Relaxed surfaces of Ti3N2C3Nb2 (P-3m1)

Miller indices refer to the conventional cell with roughly a = 3.0 Å, c = 12.7 Å. A slab's termination, or an adsorbate's site, needn't be the most stable one. Unless it was free, the lattice is the bulk crystal's, which may come from another functional.

A (01-12) slab (15 C, 10 N, 10 Nb and 15 Ti atoms), relaxed in r2SCAN:
50
Lattice="3.0558 0 0 0 13.8156 0 0 0 27.2212" pbc="T T F"
Nb 0 8.024 7.529
C 1.528 9.585 7.615
Ti 0 10.937 8.201
C 1.528 6.91 8.539
N 1.528 12.455 8.503
Ti 0 0.002 8.979
N 1.528 1.412 9.165
Ti 0 2.907 9.574
C 1.528 4.315 9.655
Nb 0 5.939 9.83
Nb 1.528 8.833 9.833
C 0 10.465 10.159
Ti 1.528 11.854 10.617
N 0 13.375 10.895
C 0 7.893 11.094
Ti 1.528 1.024 11.28
N 0 2.48 11.531
Ti 1.528 4.016 11.836
C 0 5.412 12.102
Nb 0 9.836 12.313
Nb 1.528 7.002 12.396
C 1.528 11.446 12.657
Ti 0 12.865 13.006
N 1.528 0.555 13.319
Ti 0 2.028 13.611
C 1.528 8.935 13.611
N 1.528 3.5 13.903
Ti 0 5.006 14.216
C 1.528 6.425 14.564
Nb 1.528 10.869 14.825
Nb 0 8.034 14.909
C 0 12.459 15.119
Ti 1.528 0.039 15.385
N 0 1.576 15.691
Ti 1.528 3.031 15.941
C 0 9.978 16.127
N 0 4.496 16.326
Ti 1.528 6.017 16.604
C 0 7.406 17.062
Nb 1.528 9.038 17.389
Nb 0 11.931 17.391
Ti 0 1.148 17.647
C 1.528 13.556 17.567
N 1.528 2.643 18.056
Ti 0 4.054 18.242
N 1.528 5.416 18.718
C 1.528 10.961 18.682
Ti 0 6.933 19.021
C 1.528 8.286 19.607
Nb 0 9.847 19.692

A (01-13) slab (30 C, 20 N, 20 Nb and 30 Ti atoms), relaxed in r2SCAN:
100
Lattice="6.1115 0 0 -1.5279 15.0296 0 0 0 26.0151" pbc="T T F"
C 0.004 5.524 7.448
C 1.538 9.193 8.109
C 4.574 9.194 8.106
Nb 0 7.379 8.231
Nb 3.058 7.682 8.295
Ti 0 10.602 8.428
Ti 3.057 10.665 8.444
N 1.533 12.211 8.505
N 4.578 12.213 8.503
C 3.056 3.088 8.616
N 0 0.057 8.712
N 3.056 0.054 8.694
Nb 1.468 4.6 8.727
Nb 4.645 4.6 8.728
Ti 0.003 13.645 8.746
Ti 3.054 13.662 8.749
C 0 3.001 8.799
Ti 1.542 1.578 8.872
Ti 4.569 1.581 8.873
C 1.538 6.795 9.565
C 4.574 6.791 9.563
Nb 1.551 8.894 10.431
Nb 4.557 8.889 10.429
C -0.002 10.529 10.454
C 3.056 10.542 10.464
Ti 1.521 11.975 10.676
Ti 4.59 11.968 10.678
N -0.004 13.535 10.711
N 3.059 13.542 10.71
Ti 0.002 0.013 10.855
Ti 3.053 0.022 10.854
N 1.529 1.491 10.881
N 4.582 1.491 10.881
Ti 0.002 3.056 10.944
Ti 3.056 3.065 10.935
C 1.523 4.489 10.968
C 4.59 4.489 10.969
Nb 0.001 6.119 11.034
Nb 3.056 6.103 10.99
C 0.002 8.206 11.858
C 3.053 8.203 11.877
Nb 0.008 10.279 12.702
Nb 3.045 10.286 12.705
C 1.526 11.931 12.763
C 4.583 11.923 12.777
Ti -0.002 13.38 12.89
Ti 3.056 13.381 12.894
N 1.529 14.933 12.945
Ti 1.528 1.398 13.008
Ti 4.584 1.398 13.008
N 4.583 14.932 12.95
N -0.001 2.892 13.07
N 3.057 2.894 13.065
Ti 1.53 4.445 13.126
Ti 4.583 4.444 13.121
C 3.057 5.903 13.238
C 0.001 5.895 13.252
Nb 1.52 7.546 13.313
Nb 4.595 7.539 13.31
C 4.586 9.622 14.138
C 1.526 9.619 14.158
Nb 1.527 11.706 14.981
Nb 4.583 11.723 15.025
C 0.005 13.336 15.047
C 3.049 13.336 15.046
N 1.526 1.305 15.134
N 4.585 1.305 15.134
Ti 1.526 14.77 15.071
Ti 4.584 14.76 15.08
Ti 0.003 2.773 15.161
Ti 3.054 2.783 15.16
N 1.532 4.291 15.304
N 4.581 4.284 15.305
Ti 0.007 5.85 15.339
Ti 3.049 5.857 15.337
C 1.53 7.296 15.561
C 4.583 7.283 15.551
Nb -0.023 8.931 15.584
Nb 3.082 8.936 15.586
C -0.011 11.03 16.451
C 3.065 11.034 16.452
Ti 1.514 1.218 17.143
Ti 4.598 1.215 17.142
C 1.527 14.825 17.216
N 0 2.742 17.321
N 3.056 2.739 17.303
Ti 1.525 4.18 17.27
Ti 4.585 4.163 17.266
Nb 0.06 13.225 17.288
Nb 2.994 13.226 17.287
C 4.583 14.738 17.399
N -0.005 5.614 17.51
N 3.061 5.613 17.513
Ti 1.528 7.224 17.587
Ti 4.582 7.161 17.571
Nb 4.581 10.144 17.72
Nb 1.528 10.447 17.784
C -0.01 8.632 17.906
C 3.065 8.632 17.91
C 1.524 12.301 18.567

A (01-14) slab (18 C, 12 N, 12 Nb and 18 Ti atoms), relaxed in r2SCAN:
60
Lattice="3.0558 0 0 0 16.5804 0 0 0 25.9574" pbc="T T F"
C 0 2.88 7.505
Nb 1.528 4.362 7.553
C 1.528 6.576 7.81
N 0 16.392 7.831
Ti 1.528 1.339 7.856
C 0 10.346 8.047
N 0 13.463 8.026
Ti 1.528 14.952 8.073
Ti 1.528 11.836 8.162
Nb 1.528 8.649 8.391
Nb 0 6.159 9.359
C 1.528 4.499 9.616
Ti 0 3.032 9.752
N 1.528 1.505 9.854
C 0 8.286 9.877
Ti 0 0.049 9.97
N 1.528 15.089 10.018
C 1.528 12.039 10.177
Ti 0 13.496 10.189
Nb 0 10.406 10.387
Nb 1.528 7.831 11.464
Ti 1.528 4.75 11.709
C 0 6.207 11.653
Ti 1.528 1.683 11.936
N 0 3.185 11.884
C 1.528 9.968 11.95
N 0 0.193 12.091
Ti 1.528 15.225 12.21
C 0 13.761 12.261
Nb 1.528 12.126 12.444
Nb 0 9.523 13.513
Ti 0 6.424 13.748
C 1.528 7.888 13.696
N 1.528 4.876 13.867
Ti 0 3.386 14.022
C 0 11.681 14.008
N 1.528 1.884 14.073
Ti 0 0.318 14.248
C 1.528 15.442 14.304
Nb 0 13.818 14.493
Nb 1.528 11.243 15.571
Ti 1.528 8.153 15.768
C 0 9.61 15.78
N 0 6.56 15.94
Ti 1.528 5.02 15.987
N 0 3.564 16.103
C 1.528 13.363 16.081
Ti 1.528 2.037 16.205
C 0 0.569 16.341
Nb 1.528 15.49 16.599
Nb 0 13 17.567
Ti 0 9.813 17.795
Ti 0 6.697 17.884
N 1.528 8.186 17.932
C 1.528 11.303 17.91
Ti 0 3.729 18.101
N 1.528 5.257 18.127
C 0 15.073 18.147
Nb 0 0.707 18.404
C 1.528 2.189 18.452

A (01-11) slab (24 C, 16 N, 16 Nb and 24 Ti atoms), relaxed in r2SCAN:
80
Lattice="6.1115 0 0 -1.5279 13.0331 0 0 0 25.1449" pbc="T T F"
Ti -0.001 0.27 7.688
Nb 0 8.05 7.726
Nb 3.054 8.049 7.723
N 1.406 1.389 8.12
N 4.704 1.389 8.119
C 1.527 9.554 8.073
C 4.584 9.553 8.062
C 1.53 6.781 8.54
C 4.581 6.785 8.54
Ti 3.056 2.646 8.769
Ti 0 2.779 8.842
Ti 0.022 10.751 8.907
Ti 3.033 10.751 8.908
C 1.542 4.068 9.16
C 4.569 4.067 9.157
N 4.584 12.214 9.363
N 1.528 12.175 9.507
Nb -0.003 5.627 9.648
Nb 3.057 5.617 9.622
Ti 1.581 0.467 9.998
Ti 4.528 0.468 9.998
Nb 1.528 8.432 10.164
Nb 4.583 8.444 10.16
N 0 1.907 10.637
N 3.056 1.888 10.61
C -0.002 9.985 10.762
C 3.057 9.983 10.765
Ti 1.543 3.371 11.227
Ti 4.57 3.371 11.226
C -0.002 7.309 11.245
C 3.057 7.298 11.233
Ti 1.527 11.269 11.44
Ti 4.583 11.397 11.374
C 0 4.68 11.747
C 3.057 4.672 11.766
N 0.002 12.736 11.989
N 3.054 12.736 11.989
Nb 4.575 6.184 12.348
Nb 1.536 6.188 12.352
Ti 3.056 1.034 12.503
Ti 0 1.116 12.642
Nb -0.008 8.994 12.793
Nb 3.065 8.998 12.796
N 1.526 2.446 13.156
N 4.586 2.446 13.156
C 1.528 10.502 13.398
C 4.583 10.511 13.379
Ti 0.001 3.913 13.705
Ti 3.056 3.785 13.771
C 1.53 7.873 13.9
C 4.583 7.884 13.912
Ti -0.015 11.811 13.918
Ti 3.069 11.811 13.919
C 1.53 5.197 14.383
C 4.583 5.2 14.38
N 3.056 0.242 14.508
N 0 0.261 14.534
Nb 3.057 6.739 14.985
Nb 0 6.75 14.981
Ti 1.475 1.682 15.147
Ti 4.639 1.682 15.147
Nb 1.531 9.555 15.497
Nb 4.582 9.565 15.523
N 0 3.007 15.637
N 3.056 2.969 15.782
C -0.014 11.114 15.985
C 3.071 11.115 15.988
Ti 1.505 4.432 16.238
Ti 4.607 4.432 16.237
Ti 1.528 12.403 16.303
Ti 4.583 12.537 16.376
C -0.002 8.402 16.605
C 3.059 8.397 16.605
N 1.65 0.76 17.025
N 4.463 0.76 17.026
C 0.001 5.628 17.072
C 3.056 5.629 17.083
Nb 1.528 7.133 17.419
Nb 4.585 7.133 17.422
Ti 3.057 1.879 17.457
